Relaxed point defects in CaTiO3 (Pnma)

Each is one defect in a periodic cell, named by the atoms that it adds and removes. Nearby atoms may have rearranged, and its site needn't be the most stable one. Unless it was free, the lattice is the bulk crystal's, which may come from another functional.

One interstitial Mg atom (Ca16MgO48Ti16, charge +2), loosely relaxed in r2SCAN:
81
Lattice="0 0 10.7247 -5.4507 -7.6239 5.3623 5.4507 -7.6239 5.3623" pbc="T T T"
Ti -2.685 -3.845 2.735
Ca -0.249 -1.906 2.763
O 1.095 -3.609 3.726
O -1.664 -3.361 4.379
O -0.084 -5.736 4.943
Ca 2.946 -5.813 5.331
Ti -5.403 -7.63 5.406
Ti 0.228 -3.938 5.358
Ca -2.454 -5.64 5.487
O 0.415 -1.917 5.782
Mg -1.43 -2.009 5.923
O -3.883 -7.281 6.465
O 1.607 -7.325 6.506
O 1.63 -4.247 6.497
O -1.141 -7.339 6.903
O -1.086 -3.938 6.882
O 4.299 -7.375 6.983
O -2.658 -9.531 7.641
O 2.708 -9.522 7.764
Ti -2.708 -7.619 8.029
Ti 2.726 -7.608 8.041
Ca 0.212 -5.715 8.025
Ca -0.293 -9.525 8.05
Ca -0.014 -1.9 8.238
O -2.773 -5.651 8.33
O 2.66 -5.752 8.554
O 1.001 -11.205 9.124
O -4.355 -7.826 9.091
O 0.998 -7.83 9.112
O 1.165 -3.57 9.205
O -1.687 -11.24 9.591
O -1.69 -7.823 9.592
O -1.582 -3.437 9.561
O 3.829 -8.122 9.787
O -0.197 -13.38 10.328
Ca 1.905 -9.497 10.28
O -0.216 -5.675 10.327
Ti -0.059 -11.526 10.725
Ti -5.295 -7.546 10.701
Ti -0.075 -7.531 10.738
Ca -2.536 -5.654 10.71
Ti 0.041 -3.811 10.75
Ca -2.745 -9.53 10.772
Ca 2.994 -5.802 10.853
O -0.187 -9.523 11.038
O 0.11 -1.905 11.125
O 1.487 -11.702 11.812
O 1.478 -7.355 11.809
O 1.562 -4.152 11.823
O -3.844 -7.231 11.872
O -1.184 -11.753 12.305
O 4.358 -7.473 12.282
O -1.195 -7.293 12.297
O -1.165 -4.055 12.339
O 2.751 -9.532 12.738
O -2.681 -9.53 13.092
Ca 0.253 -13.321 13.34
Ca 0.25 -5.737 13.336
Ti 2.75 -11.394 13.422
Ca -0.169 -9.542 13.393
Ti 2.77 -7.677 13.415
Ti -2.695 -7.609 13.448
Ti 2.74 -3.831 13.391
Ti -2.652 -11.489 13.483
O 2.657 -5.783 13.695
O -2.804 -5.689 13.908
O 1.188 -11.117 14.534
O 1.179 -7.961 14.538
O -4.283 -7.871 14.578
O 3.861 -7.993 14.938
O -1.54 -11.132 14.965
O -1.535 -7.941 14.962
O -0.085 -13.342 15.671
Ca -2.903 -9.539 16.044
Ti 0.049 -11.423 16.114
Ca 2.541 -9.537 16.138
Ti 0.017 -7.668 16.075
O 0.118 -9.537 16.508
O 1.585 -11.741 17.229
O -1.143 -11.732 17.629
Ca 0.228 -13.354 18.746
